Relaxed structures from a DFT study of Se on C's site in SiC (P63mc)

They can include metastable forms and reference structures, such as a clean host or a free molecule. Learned potentials proposed many of the starting structures, and made any amorphous part.

A periodic cell (C47SeSi48, charge +2), relaxed in r2SCAN:
96
Lattice="0 0 10.0772 9.2335 5.3309 0 0 10.6619 0" pbc="T T T"
Si 4.611 2.662 0
Si -0.001 5.338 0
Si 4.622 7.994 0
Se 9.23 5.329 1.842
C 1.561 2.707 1.887
C 4.607 2.661 1.891
C 3.077 5.33 1.878
C 6.106 5.329 1.887
C 1.563 7.955 1.887
C 4.624 7.991 1.891
C 7.671 8.038 1.887
C 3.125 10.661 1.887
C 6.154 10.662 1.878
C 9.232 10.671 1.89
C 7.668 13.286 1.887
Si 3.08 1.779 2.538
Si 4.569 4.433 2.522
Si 1.551 4.486 2.523
Si 3.106 7.073 2.522
Si 6.149 7.11 2.538
Si 4.66 9.763 2.522
Si 7.678 9.817 2.522
Si 6.122 12.403 2.522
Si 9.231 12.433 2.538
Si 7.423 4.286 2.627
Si 9.232 7.416 2.626
Si 1.805 9.619 2.627
C 0 1.808 4.45
C 3.074 1.774 4.423
C 4.607 4.438 4.413
C 1.539 4.451 4.413
C 3.084 7.102 4.413
C 6.158 7.106 4.424
C 4.624 9.769 4.413
C 7.693 9.783 4.412
C 6.146 12.433 4.413
C 9.232 12.443 4.423
C 7.666 4.427 4.45
C 1.565 9.758 4.45
Si -0.001 0 5.03
Si 4.615 2.665 5.047
Si 0 5.333 5.047
Si 3.078 5.331 5.05
Si 4.617 7.996 5.047
Si 6.156 10.662 5.049
Si 1.558 2.688 5.06
Si 6.126 5.336 5.06
Si 1.548 7.968 5.06
Si 7.676 8.019 5.059
Si 3.106 10.667 5.06
Si 7.683 13.299 5.06
C 0 0 6.929
C 1.546 2.682 6.927
C 4.617 2.665 6.93
C -0.001 5.331 6.93
C 3.078 5.331 6.932
C 6.138 5.329 6.927
C 1.549 7.982 6.927
C 4.616 7.997 6.93
C 7.688 8.013 6.927
C 3.095 10.659 6.927
C 6.155 10.662 6.931
C 7.683 13.314 6.927
Si 1.577 0.91 7.51
Si 7.659 6.241 7.51
Si 0 8.843 7.51
Si 0.001 3.56 7.557
Si 3.087 3.56 7.563
Si 6.151 3.551 7.557
Si 1.541 6.209 7.563
Si 4.608 6.224 7.563
Si 3.083 8.882 7.557
Si 6.148 8.891 7.562
Si 7.694 11.54 7.562
Si 4.627 11.555 7.563
C 1.571 0.907 9.406
C 7.664 6.238 9.405
C 0 8.849 9.405
C 0.001 3.56 9.453
C 3.081 3.556 9.455
C 6.152 3.553 9.453
C 1.54 6.217 9.455
C 4.615 6.221 9.455
C 3.083 8.883 9.453
C 6.155 8.887 9.455
C 7.695 11.549 9.454
C 4.62 11.552 9.455
Si 0 0 9.67
Si 1.539 2.684 10.062
Si 3.078 5.331 10.07
Si 6.14 5.322 10.063
Si 1.555 7.988 10.063
Si 7.695 8.016 10.063
Si 3.094 10.652 10.062
Si 6.155 10.662 10.07
Si 7.678 13.319 10.063

A periodic cell (C47SeSi48), relaxed in r2SCAN:
96
Lattice="0 0 10.0772 9.2335 5.3309 0 0 10.6619 0" pbc="T T T"
Si 4.608 2.668 0.012
Si 3.079 5.338 0.009
Si 4.629 7.996 0.012
Si 6.156 10.669 0.009
Si 9.232 10.683 0.011
Se 0.021 0.015 1.899
C 1.578 2.715 1.877
C 4.611 2.669 1.891
C 3.075 5.338 1.894
C 6.103 5.344 1.883
C 1.552 7.942 1.873
C 4.623 7.996 1.89
C 7.649 8.044 1.873
C 3.135 10.681 1.876
C 6.153 10.666 1.895
C 9.231 10.677 1.889
C 7.674 13.286 1.883
Si 3.081 1.785 2.506
Si 4.585 4.431 2.523
Si 1.53 4.477 2.529
Si 3.095 7.103 2.526
Si 6.149 7.116 2.506
Si 4.635 9.76 2.53
Si 7.693 9.802 2.523
Si 6.124 12.427 2.524
Si 9.231 12.438 2.506
Si 7.387 4.273 2.63
Si 9.226 7.527 2.641
Si 1.894 9.567 2.641
C 3.075 1.782 4.411
C 4.606 4.448 4.417
C 1.54 4.458 4.422
C -0.001 7.119 4.409
C 3.083 7.102 4.419
C 6.158 7.114 4.41
C 4.626 9.778 4.423
C 7.687 9.791 4.418
C 6.148 12.438 4.417
C 0 1.819 4.452
C 7.663 4.432 4.452
C 1.569 9.762 4.452
Si -0.001 0.007 5.017
Si 4.615 2.673 5.039
Si 4.617 8.001 5.04
Si 9.231 10.671 5.04
Si 1.555 2.692 5.056
Si 3.076 5.336 5.051
Si 6.129 5.343 5.055
Si 1.549 7.978 5.055
Si 7.678 8.024 5.054
Si 3.103 10.673 5.056
Si 6.154 10.669 5.05
Si 7.685 13.309 5.055
C 1.545 2.684 6.93
C 4.615 2.672 6.929
C 3.073 5.335 6.934
C 6.136 5.338 6.928
C 9.227 5.334 6.917
C 1.545 7.988 6.929
C 4.615 8.001 6.93
C 7.686 8.017 6.928
C 3.091 10.668 6.93
C 6.15 10.668 6.934
C 9.229 10.669 6.929
C 7.683 13.319 6.928
Si 1.562 0.909 7.518
Si 7.668 6.241 7.519
Si 9.231 14.192 7.519
Si 0 3.566 7.565
Si 3.084 3.568 7.569
Si 6.151 3.559 7.564
Si 1.54 6.214 7.568
Si 4.605 6.229 7.569
Si 3.081 8.889 7.564
Si 6.146 8.899 7.567
Si 7.69 11.546 7.568
Si 4.625 11.561 7.569
C 1.566 0.911 9.407
C 7.672 6.242 9.409
C 0.002 8.866 9.409
C 0.003 3.564 9.458
C 3.086 3.568 9.455
C 6.157 3.562 9.458
C 1.545 6.22 9.453
C 4.612 6.227 9.454
C 3.082 8.892 9.457
C 6.153 8.901 9.452
C 4.626 11.56 9.455
C 7.692 11.554 9.454
Si 0.001 0.009 9.738
Si 1.55 2.68 10.073
Si 6.141 5.344 10.075
Si 1.542 7.989 10.072
Si 7.682 8.015 10.072
Si 3.089 10.674 10.074
Si 7.691 13.32 10.075

A periodic cell (C47SeSi48, charge +1, atomic moments summing to 0.3 μB), relaxed in r2SCAN:
96
Lattice="0 0 10.0772 9.2335 5.3309 0 0 10.6619 0" pbc="T T T"
Si 4.61 2.665 0.004
Si 4.624 7.995 0.004
Si 9.232 10.675 0.004
Se 0.005 0.004 1.874
C 1.571 2.711 1.881
C 4.609 2.666 1.888
C 3.076 5.333 1.881
C 6.101 5.341 1.881
C 1.556 7.944 1.877
C 4.62 7.996 1.889
C 7.657 8.043 1.878
C 3.13 10.673 1.879
C 6.153 10.666 1.881
C 9.232 10.671 1.889
C 7.672 13.282 1.881
Si 3.081 1.782 2.522
Si 4.576 4.432 2.521
Si 1.543 4.483 2.524
Si 3.1 7.085 2.52
Si 6.147 7.115 2.521
Si 4.649 9.764 2.524
Si 7.681 9.812 2.52
Si 6.12 12.415 2.521
Si 9.23 12.434 2.521
Si 7.385 4.27 2.637
Si 9.227 7.48 2.639
Si 1.856 9.586 2.637
C 3.072 1.778 4.416
C 4.605 4.443 4.412
C 1.538 4.454 4.415
C 3.083 7.104 4.411
C 6.157 7.11 4.415
C 4.622 9.774 4.415
C 7.689 9.786 4.412
C 6.146 12.436 4.412
C 9.231 12.446 4.415
C 7.664 4.429 4.458
C 9.232 7.142 4.456
C 1.564 9.76 4.455
Si 4.614 2.669 5.041
Si 3.076 5.335 5.047
Si 9.231 5.334 5.025
Si 4.616 7.998 5.04
Si 6.154 10.665 5.047
Si 9.231 10.666 5.041
Si 1.557 2.69 5.058
Si 6.125 5.34 5.056
Si 1.547 7.972 5.056
Si 7.675 8.022 5.056
Si 3.104 10.67 5.057
Si 7.683 13.302 5.057
C 1.544 2.683 6.929
C 4.615 2.669 6.927
C 3.074 5.333 6.93
C 6.135 5.332 6.927
C 9.23 5.332 6.925
C 1.547 7.985 6.927
C 4.614 7.999 6.927
C 7.686 8.015 6.928
C 3.092 10.662 6.928
C 6.151 10.664 6.93
C 9.23 10.665 6.927
C 7.681 13.315 6.928
Si 1.568 0.909 7.513
Si 7.662 6.24 7.512
Si 9.231 14.182 7.512
Si -0.001 3.562 7.559
Si 3.085 3.564 7.564
Si 6.15 3.555 7.56
Si 1.539 6.211 7.564
Si 4.605 6.227 7.563
Si 3.081 8.885 7.56
Si 6.145 8.895 7.563
Si 7.691 11.542 7.563
Si 4.625 11.558 7.564
C 1.572 0.912 9.406
C 7.665 6.243 9.407
C 0 8.853 9.407
C 0.001 3.563 9.453
C 3.083 3.562 9.453
C 6.155 3.557 9.455
C 1.542 6.218 9.453
C 4.613 6.225 9.451
C 3.082 8.887 9.454
C 6.153 8.894 9.452
C 7.694 11.55 9.452
C 4.622 11.556 9.453
Si 0.001 0.005 9.689
Si 1.543 2.683 10.067
Si 3.079 5.335 10.074
Si 6.14 5.333 10.067
Si 1.548 7.988 10.066
Si 7.689 8.016 10.066
Si 3.091 10.663 10.067
Si 6.155 10.666 10.074
Si 7.684 13.318 10.067

A periodic cell (C47SeSi48, charge +2), relaxed in r2SCAN:
96
Lattice="0 0 10.0772 9.2335 5.3309 0 0 10.6619 0" pbc="T T T"
Si 3.087 5.339 0.002
Si 1.543 7.985 0.002
Si 4.606 7.999 0.002
Si 6.149 10.67 0.003
Si 4.629 13.33 0.002
Si 7.693 13.316 0.002
C 1.564 2.679 1.837
C 7.669 8.01 1.838
C 0 10.632 1.837
C 4.622 2.669 1.887
C 0.001 5.325 1.893
C 3.085 5.333 1.887
C 6.16 5.333 1.893
C 1.538 7.989 1.887
C 4.612 8.001 1.887
C 3.073 10.664 1.893
C 6.15 10.663 1.888
C 7.696 13.32 1.887
Si -0.001 1.776 2.166
Si 4.619 4.443 2.515
Si 1.548 4.452 2.502
Si -0.001 7.103 2.516
Si 3.077 7.107 2.511
Si 6.141 7.109 2.502
Si 1.543 9.759 2.502
Si 4.613 9.774 2.516
Si 7.685 9.783 2.503
Si 3.091 12.441 2.502
Si 6.155 12.438 2.511
Si 7.689 15.089 2.502
Se 0.001 1.777 4.405
C 4.625 4.447 4.412
C 1.568 4.481 4.41
C 0 7.097 4.412
C 3.078 7.108 4.404
C 6.108 7.111 4.41
C 1.559 9.729 4.41
C 4.608 9.778 4.412
C 7.667 9.812 4.411
C 3.126 12.443 4.41
C 6.156 12.438 4.404
C 7.674 15.06 4.41
Si 0.002 5.336 5.049
Si 6.152 5.327 5.049
Si 3.113 5.366 5.041
Si 1.552 7.95 5.042
Si 4.572 8.008 5.042
Si 3.083 10.659 5.049
Si 6.123 10.695 5.042
Si 4.665 13.339 5.041
Si 7.683 13.28 5.042
Si 1.818 2.826 5.152
Si 7.418 8.156 5.152
Si 0 10.341 5.152
C 0.002 5.332 6.925
C 3.088 5.336 6.926
C 6.155 5.329 6.925
C 1.541 7.986 6.926
C 4.609 8 6.926
C 3.08 10.661 6.926
C 6.149 10.667 6.926
C 4.628 13.331 6.926
C 7.695 13.317 6.926
C 1.568 2.681 6.965
C 7.668 8.012 6.965
C 0.001 10.63 6.965
Si 0.002 3.573 7.559
Si 3.121 3.577 7.589
Si 1.547 6.214 7.565
Si 4.621 6.227 7.565
Si 7.679 6.209 7.559
Si 0.002 8.838 7.589
Si 3.072 8.883 7.565
Si 6.117 8.908 7.59
Si 1.557 11.541 7.559
Si 7.691 11.545 7.565
Si 4.617 11.558 7.565
Si 6.165 14.213 7.565
C 0.002 3.554 9.441
C 7.696 6.219 9.441
C 1.542 11.55 9.441
C 3.105 3.568 9.455
C 1.544 6.213 9.455
C 4.624 6.226 9.456
C 0.003 8.857 9.455
C 3.072 8.887 9.456
C 6.134 8.899 9.456
C 7.695 11.543 9.456
C 4.614 11.557 9.456
C 6.166 14.217 9.455
Si 1.566 2.68 10.024
Si 7.67 8.011 10.025
Si 0.001 10.632 10.024
Si 0.002 5.33 10.076
Si 6.157 5.33 10.076
Si 3.079 10.662 10.076

A periodic cell (C47SeSi48), relaxed in r2SCAN:
96
Lattice="0 0 10.0772 9.2335 5.3309 0 0 10.6619 0" pbc="T T T"
Si 3.081 5.334 -0.001
Si 4.622 13.327 -0.001
C 1.557 2.676 1.846
C 7.667 8.007 1.839
C 9.229 15.963 1.84
C 4.615 2.665 1.886
C 3.078 5.33 1.887
C 6.151 5.327 1.879
C 1.534 7.986 1.883
C 4.606 7.996 1.882
C 3.068 10.662 1.88
C 6.144 10.661 1.881
C 9.23 10.654 1.88
C 7.688 13.317 1.883
Si 9.226 7.104 2.228
Si 4.615 4.441 2.519
Si 1.537 4.452 2.51
Si 3.072 7.105 2.526
Si 6.137 7.101 2.505
Si 1.541 9.758 2.505
Si 4.604 9.773 2.516
Si 7.683 9.783 2.504
Si 3.084 12.432 2.51
Si 6.149 12.433 2.526
Si 9.227 12.429 2.517
Si 7.68 15.09 2.506
C 4.62 4.443 4.41
C 1.555 4.484 4.408
C 3.073 7.107 4.416
C 6.095 7.089 4.395
C 1.576 9.726 4.396
C 4.595 9.782 4.403
C 7.675 9.832 4.393
C 3.12 12.432 4.407
C 6.149 12.431 4.416
C 9.23 12.419 4.405
C 7.653 15.059 4.398
Se 9.188 7.09 4.466
Si 6.146 5.325 5.04
Si 3.106 5.353 5.045
Si 1.533 7.963 5.048
Si 3.074 10.654 5.041
Si 9.225 10.663 5.041
Si 4.648 13.339 5.045
Si 4.591 8.017 5.055
Si 6.124 10.667 5.051
Si 7.695 13.289 5.052
Si 1.827 2.832 5.163
Si 7.295 8.225 5.197
Si -0.001 10.233 5.186
C 3.079 5.334 6.928
C 6.151 5.327 6.924
C 1.541 7.973 6.929
C 4.586 7.992 6.934
C 3.068 10.659 6.925
C 6.136 10.679 6.932
C 9.227 10.654 6.925
C 4.62 13.326 6.927
C 7.679 13.305 6.931
C 1.556 2.676 6.971
C 7.671 8.001 6.982
C 9.226 15.966 6.978
Si 6.111 8.902 7.538
Si 9.227 14.168 7.545
Si 1.533 0.887 7.556
Si 3.106 3.57 7.562
Si 1.545 6.21 7.562
Si 4.608 6.231 7.556
Si 7.688 6.214 7.561
Si 3.064 8.871 7.559
Si 9.23 8.88 7.558
Si 7.676 11.546 7.559
Si 4.612 11.56 7.563
Si 6.162 14.201 7.556
C 1.536 0.887 9.445
C 3.098 3.565 9.448
C 7.686 6.213 9.447
C 6.128 8.899 9.435
C 9.231 8.884 9.446
C 9.232 14.185 9.439
C 1.538 6.207 9.453
C 4.616 6.222 9.451
C 3.066 8.884 9.453
C 7.688 11.541 9.453
C 4.605 11.554 9.454
C 6.159 14.212 9.451
Si 1.555 2.675 10.031
Si 7.663 8.007 10.023
Si 9.227 15.96 10.025
Si 6.149 5.326 10.068
Si 1.535 7.983 10.072
Si 4.605 7.999 10.071
Si 3.072 10.659 10.069
Si 6.142 10.664 10.071
Si 9.229 10.66 10.069
Si 7.691 13.315 10.072

A periodic cell (C47SeSi48, charge +1, atomic moments summing to 0.3 μB), relaxed in r2SCAN:
96
Lattice="0 0 10.0772 9.2335 5.3309 0 0 10.6619 0" pbc="T T T"
C 1.566 2.675 1.838
C 7.673 8.006 1.836
C 0.003 10.629 1.835
C 0.005 5.322 1.884
C 3.087 5.328 1.883
C 6.161 5.327 1.883
C 1.542 7.984 1.882
C 4.615 7.995 1.882
C 3.077 10.66 1.883
C 6.152 10.659 1.882
C 4.625 13.325 1.884
C 7.698 13.315 1.882
Si 0.001 1.772 2.195
Si 1.548 4.449 2.503
Si 4.623 4.439 2.514
Si 0.003 7.098 2.514
Si 3.08 7.102 2.517
Si 6.144 7.102 2.501
Si 1.548 9.755 2.5
Si 4.614 9.77 2.514
Si 7.69 9.781 2.501
Si 3.093 12.434 2.502
Si 6.158 12.433 2.517
Si 7.69 15.087 2.5
C 4.628 4.442 4.407
C 1.567 4.481 4.405
C 0.004 7.09 4.407
C 3.081 7.105 4.408
C 6.106 7.097 4.399
Se 9.217 7.096 4.435
C 1.575 9.725 4.399
C 4.608 9.776 4.406
C 7.677 9.82 4.399
C 3.13 12.433 4.404
C 6.159 12.432 4.408
C 7.668 15.057 4.4
Si 0.003 5.331 5.042
Si 6.154 5.323 5.041
Si 3.115 5.355 5.04
Si 1.549 7.954 5.041
Si 4.587 8.009 5.045
Si 3.085 10.654 5.041
Si 6.13 10.679 5.043
Si 4.661 13.336 5.04
Si 7.694 13.283 5.043
Si 1.834 2.829 5.156
Si 7.364 8.187 5.17
Si 0.006 10.281 5.166
C 0.003 5.325 6.923
C 3.089 5.333 6.924
C 6.159 5.326 6.921
C 1.546 7.976 6.924
C 4.603 7.994 6.927
C 3.08 10.658 6.922
C 6.148 10.669 6.926
C 4.63 13.326 6.924
C 7.693 13.308 6.926
C 1.567 2.675 6.966
C 7.675 8.003 6.971
C 0.003 10.63 6.968
Si 0.006 3.558 7.556
Si 3.119 3.57 7.571
Si 1.552 6.209 7.56
Si 4.621 6.226 7.558
Si 7.69 6.209 7.558
Si 0.003 8.836 7.563
Si 3.074 8.875 7.559
Si 6.12 8.902 7.561
Si 1.551 11.542 7.555
Si 7.69 11.542 7.559
Si 4.62 11.556 7.561
Si 6.17 14.205 7.558
C 0.006 3.551 9.441
C 3.108 3.564 9.448
C 7.697 6.214 9.442
C 0.006 8.852 9.443
C 6.136 8.896 9.442
C 1.544 11.547 9.44
C 1.546 6.208 9.451
C 4.626 6.221 9.45
C 3.075 8.883 9.451
C 7.697 11.539 9.452
C 4.616 11.552 9.452
C 6.168 14.211 9.45
Si 1.567 2.675 10.024
Si 7.672 8.007 10.022
Si 0.003 10.628 10.021
Si 0.005 5.326 10.07
Si 3.09 5.334 10.074
Si 6.159 5.325 10.069
Si 1.544 7.981 10.073
Si 4.611 7.996 10.073
Si 3.081 10.658 10.069
Si 6.151 10.664 10.073
Si 4.631 13.326 10.075
Si 7.698 13.312 10.073

A periodic cell (C91SeSi92, charge +2), relaxed in r2SCAN:
184
Lattice="1.5389 7.9964 10.0772 10.7724 7.9964 0 -9.2335 10.6619 0" pbc="T T T"
Si 6.154 5.338 0.005
Si -4.617 7.996 0
Si -1.543 7.989 0.008
Si 1.543 7.989 0.008
Si -3.081 10.656 0.002
Si -0.002 10.656 0.006
Si 3.077 10.658 0.001
Si -4.617 13.326 0.001
Si -1.539 13.325 0.003
Si 1.541 13.324 0.003
Si 4.623 13.322 0.005
Si 3.082 15.992 0
C 1.564 2.679 1.837
C 9.205 10.676 1.836
C 1.538 18.626 1.836
C -0.001 5.326 1.894
C 3.084 5.331 1.885
C -4.62 7.996 1.887
C -1.541 7.991 1.891
C 1.541 7.992 1.892
C 4.619 7.997 1.885
C 7.696 7.996 1.892
C -6.158 10.662 1.893
C -3.079 10.659 1.888
C -0.002 10.659 1.888
C 3.075 10.66 1.885
C 6.15 10.663 1.882
C -4.613 13.329 1.888
C -1.537 13.324 1.886
C 1.539 13.323 1.887
C 4.616 13.323 1.888
C 7.688 13.328 1.884
C -3.075 15.995 1.89
C 0.001 15.985 1.883
C 3.077 15.987 1.887
Si 10.771 9.772 2.153
Si -1.55 4.454 2.501
Si 1.548 4.454 2.502
Si -3.082 7.111 2.516
Si 0 7.109 2.519
Si 3.082 7.111 2.515
Si 6.152 7.107 2.519
Si -4.615 9.77 2.518
Si -1.54 9.77 2.518
Si 1.536 9.771 2.517
Si 4.61 9.773 2.513
Si 7.677 9.773 2.501
Si -6.141 12.438 2.503
Si -3.072 12.434 2.516
Si 0.001 12.434 2.519
Si 3.077 12.435 2.518
Si 6.151 12.438 2.517
Si -4.611 15.107 2.517
Si -1.541 15.098 2.516
Si 1.539 15.095 2.517
Si 4.619 15.097 2.516
Si -0.008 17.754 2.501
Si 3.084 17.755 2.503
C 1.566 4.486 4.41
C -0.001 7.108 4.411
C 3.086 7.124 4.409
C -4.619 9.774 4.411
C -1.541 9.77 4.41
C 1.532 9.771 4.409
C 4.598 9.774 4.408
C 7.643 9.773 4.41
C -6.105 12.441 4.412
C -3.06 12.429 4.41
C 0.002 12.433 4.412
C 3.075 12.434 4.411
C 6.148 12.439 4.413
C 9.205 12.482 4.41
C -4.607 15.108 4.413
C -1.548 15.086 4.41
C 1.539 15.091 4.413
C 4.626 15.089 4.41
C 7.686 15.121 4.41
C -0.024 17.722 4.411
C 3.101 17.724 4.412
C -3.077 17.77 4.413
Se 1.539 20.435 4.407
Si -0.002 5.348 5.047
Si -1.541 8 5.036
Si 1.539 8.001 5.034
Si 4.619 8.004 5.037
Si -3.075 10.655 5.037
Si -0.004 10.658 5.033
Si 3.063 10.66 5.034
Si 6.102 10.669 5.04
Si -4.56 13.334 5.043
Si -1.531 13.315 5.037
Si 1.539 13.314 5.037
Si 4.609 13.32 5.038
Si 7.658 13.37 5.042
Si -0.018 15.938 5.043
Si 3.096 15.939 5.043
Si -6.119 16.035 5.041
Si -3.071 15.993 5.042
Si 6.151 15.997 5.04
Si -1.553 18.649 5.05
Si 4.631 18.65 5.05
Si 8.941 10.829 5.158
Si 1.538 18.321 5.16
Si 3.369 21.492 5.158
C 1.539 7.994 6.92
C -3.081 10.658 6.922
C -0.004 10.659 6.92
C 3.075 10.661 6.92
C 6.149 10.662 6.928
C -4.607 13.328 6.93
C -1.538 13.324 6.923
C 1.539 13.324 6.924
C 4.616 13.327 6.925
C 7.688 13.333 6.93
C 10.771 13.329 6.924
C -6.146 15.998 6.927
C -3.074 15.993 6.928
C -0.002 15.981 6.932
C 3.079 15.982 6.932
C 6.153 15.994 6.926
C 9.23 15.991 6.921
C -4.613 18.66 6.923
C -1.541 18.655 6.928
C 4.617 18.656 6.928
C 1.538 18.627 6.971
C -0.025 21.338 6.97
C 3.103 21.338 6.97
Si -0.004 8.883 7.542
Si 3.08 8.884 7.542
Si -1.545 11.549 7.544
Si 1.535 11.549 7.543
Si 4.611 11.554 7.549
Si -7.69 16.881 7.547
Si 7.659 11.571 7.598
Si -3.068 14.217 7.561
Si 0 14.203 7.562
Si 3.077 14.204 7.562
Si 6.148 14.222 7.561
Si 9.229 14.221 7.559
Si 1.539 16.837 7.6
Si -4.608 16.887 7.561
Si -1.539 16.874 7.564
Si 4.618 16.874 7.563
Si 7.693 16.88 7.556
Si -3.082 19.547 7.561
Si -0.018 19.535 7.573
Si 3.095 19.535 7.573
Si 6.161 19.545 7.559
Si 1.539 22.231 7.571
Si 4.654 22.231 7.597
C 3.081 8.882 9.436
C -1.555 11.557 9.434
C 1.538 11.552 9.437
C 4.63 11.557 9.437
C 10.769 16.879 9.436
C 3.079 24.86 9.434
C -3.078 14.217 9.453
C 0 14.21 9.455
C 3.078 14.211 9.455
C 6.156 14.219 9.453
C 9.234 14.215 9.452
C -4.616 16.883 9.454
C -1.538 16.878 9.454
C 1.538 16.869 9.473
C 4.615 16.879 9.454
C 7.695 16.881 9.451
C -3.078 19.547 9.454
C -0.002 19.544 9.455
C 3.075 19.544 9.454
C 6.152 19.545 9.45
C -1.543 22.217 9.471
C 1.539 22.208 9.453
C 4.626 22.212 9.47
Si 1.539 7.972 10.017
Si -0.023 10.673 10.017
Si 3.097 10.673 10.018
Si -1.543 13.33 10.071
Si 1.539 13.326 10.074
Si 4.621 13.331 10.072
Si 6.157 15.994 10.075
Si 9.232 15.992 10.07
Si -4.616 18.658 10.073
Si 7.688 18.658 10.069
Si 1.537 23.985 10.072

A periodic cell (C91SeSi92), relaxed in r2SCAN:
184
Lattice="1.5389 7.9964 10.0772 10.7724 7.9964 0 -9.2335 10.6619 0" pbc="T T T"
Si 3.08 5.335 -0.001
Si -4.615 7.993 0
Si -1.544 7.986 0.008
Si 1.542 7.99 0.006
Si 4.616 7.998 0.001
Si -3.079 10.656 0.004
Si -0.004 10.657 0.004
Si 3.077 10.66 0.001
Si 1.538 13.327 0
C 1.561 2.677 1.842
C 9.212 10.672 1.832
C 1.539 18.628 1.839
C 0.005 5.33 1.877
C 3.084 5.332 1.889
C -4.618 7.992 1.887
C -1.542 7.988 1.892
C 1.543 7.993 1.89
C 4.621 8 1.889
C 7.697 7.99 1.876
C -6.159 10.659 1.892
C -3.079 10.655 1.891
C -0.001 10.656 1.888
C 3.078 10.66 1.886
C 6.153 10.662 1.876
C -4.614 13.326 1.883
C -1.539 13.323 1.878
C 1.539 13.322 1.885
C 4.612 13.325 1.874
C 7.69 13.323 1.878
C -3.074 15.993 1.885
C 0.003 15.985 1.884
C 3.076 15.987 1.884
Si 10.773 9.77 2.221
Si -1.54 4.452 2.508
Si 1.546 4.453 2.506
Si -3.082 7.1 2.533
Si 0.001 7.106 2.519
Si 3.085 7.113 2.52
Si 6.157 7.106 2.517
Si -4.615 9.766 2.52
Si -1.54 9.766 2.52
Si 1.541 9.771 2.519
Si 4.618 9.777 2.531
Si 7.683 9.766 2.507
Si -6.143 12.438 2.505
Si -3.072 12.434 2.511
Si -0.002 12.434 2.513
Si 3.078 12.435 2.517
Si 6.146 12.439 2.514
Si -4.609 15.104 2.514
Si -1.541 15.096 2.511
Si 1.539 15.095 2.516
Si 4.619 15.095 2.515
Si -0.008 17.755 2.504
Si 3.082 17.756 2.507
C 1.574 4.48 4.411
C 0.005 7.108 4.411
C 3.091 7.125 4.412
C 7.638 9.73 4.378
C -4.621 9.771 4.412
C -1.541 9.764 4.411
C 1.534 9.773 4.41
C 4.611 9.786 4.419
C -6.103 12.436 4.409
C -3.058 12.427 4.407
C 0.001 12.432 4.407
C 3.071 12.435 4.41
C 6.115 12.456 4.385
C 9.24 12.507 4.377
C -4.604 15.103 4.411
C -1.545 15.085 4.408
C 1.54 15.089 4.412
C 4.622 15.091 4.41
C 7.68 15.102 4.42
C -0.018 17.718 4.41
C 3.102 17.723 4.41
C -3.075 17.765 4.412
Se 1.446 20.484 4.457
Si -0.004 5.337 5.035
Si -1.549 7.983 5.033
Si 1.54 8 5.032
Si 4.628 8.017 5.035
Si -3.076 10.651 5.032
Si -0.004 10.654 5.03
Si 3.076 10.659 5.033
Si -4.565 13.328 5.038
Si -1.531 13.314 5.033
Si 1.538 13.312 5.035
Si 4.61 13.32 5.031
Si -0.014 15.944 5.041
Si 3.096 15.945 5.042
Si -6.121 16.029 5.037
Si -3.071 15.994 5.037
Si 6.157 15.986 5.038
Si 4.628 18.648 5.046
Si -1.548 18.657 5.04
Si 6.17 10.704 5.072
Si 7.661 13.289 5.074
Si 1.542 18.362 5.142
Si 3.334 21.465 5.138
Si 8.66 10.991 5.284
C 1.541 7.992 6.919
C -3.083 10.657 6.918
C -0.007 10.661 6.917
C 3.064 10.662 6.92
C -4.601 13.327 6.926
C -1.536 13.323 6.919
C 1.538 13.325 6.922
C 4.617 13.324 6.924
C 10.769 13.323 6.92
C -6.145 15.994 6.925
C -3.073 15.991 6.925
C -0.002 15.979 6.931
C 3.079 15.979 6.931
C 6.145 16.001 6.925
C 9.235 15.995 6.919
C -4.614 18.653 6.923
C -1.538 18.658 6.928
C 4.615 18.658 6.926
C 6.107 10.643 6.957
C 7.682 13.379 6.96
C 1.543 18.615 6.967
C 0.02 21.309 7.008
C 3.113 21.336 6.963
Si -0.003 8.882 7.537
Si 3.083 8.884 7.541
Si -1.547 11.548 7.541
Si 1.533 11.548 7.54
Si 7.662 11.569 7.495
Si -7.694 16.875 7.542
Si 4.604 11.545 7.556
Si -3.066 14.216 7.557
Si 0 14.204 7.558
Si 3.082 14.202 7.558
Si 6.151 14.23 7.569
Si 9.224 14.223 7.56
Si 1.54 16.839 7.591
Si -4.61 16.885 7.555
Si -1.538 16.879 7.56
Si 4.615 16.878 7.559
Si 7.692 16.875 7.551
Si -3.089 19.55 7.566
Si -0.002 19.542 7.573
Si 3.086 19.539 7.566
Si 6.16 19.544 7.555
Si 1.539 22.212 7.568
Si 4.652 22.226 7.585
C 3.081 8.883 9.438
C -1.555 11.555 9.429
C 1.535 11.55 9.435
C 4.62 11.561 9.445
C -3.078 14.216 9.448
C 7.694 16.879 9.446
C 10.77 16.878 9.432
C 6.151 19.545 9.446
C -1.55 22.22 9.441
C 3.08 24.861 9.433
C -0.002 14.21 9.451
C 3.078 14.213 9.451
C 6.149 14.222 9.461
C 9.238 14.213 9.452
C -4.614 16.881 9.452
C -1.538 16.876 9.454
C 1.538 16.867 9.47
C 4.614 16.882 9.453
C -3.076 19.543 9.46
C -0.002 19.537 9.461
C 3.075 19.545 9.453
C 1.544 22.212 9.456
C 4.624 22.213 9.46
Si 1.538 7.974 10.022
Si -0.022 10.671 10.025
Si 3.093 10.674 10.027
Si -1.543 13.326 10.073
Si 1.54 13.327 10.067
Si 7.691 13.321 10.067
Si 9.232 15.986 10.065
Si -4.614 18.658 10.072
Si 7.689 18.655 10.069
Si -3.07 21.33 10.065
Si -0.013 21.328 10.06
Si 6.159 21.321 10.075
Si 1.538 23.983 10.072
Si 4.621 23.987 10.074
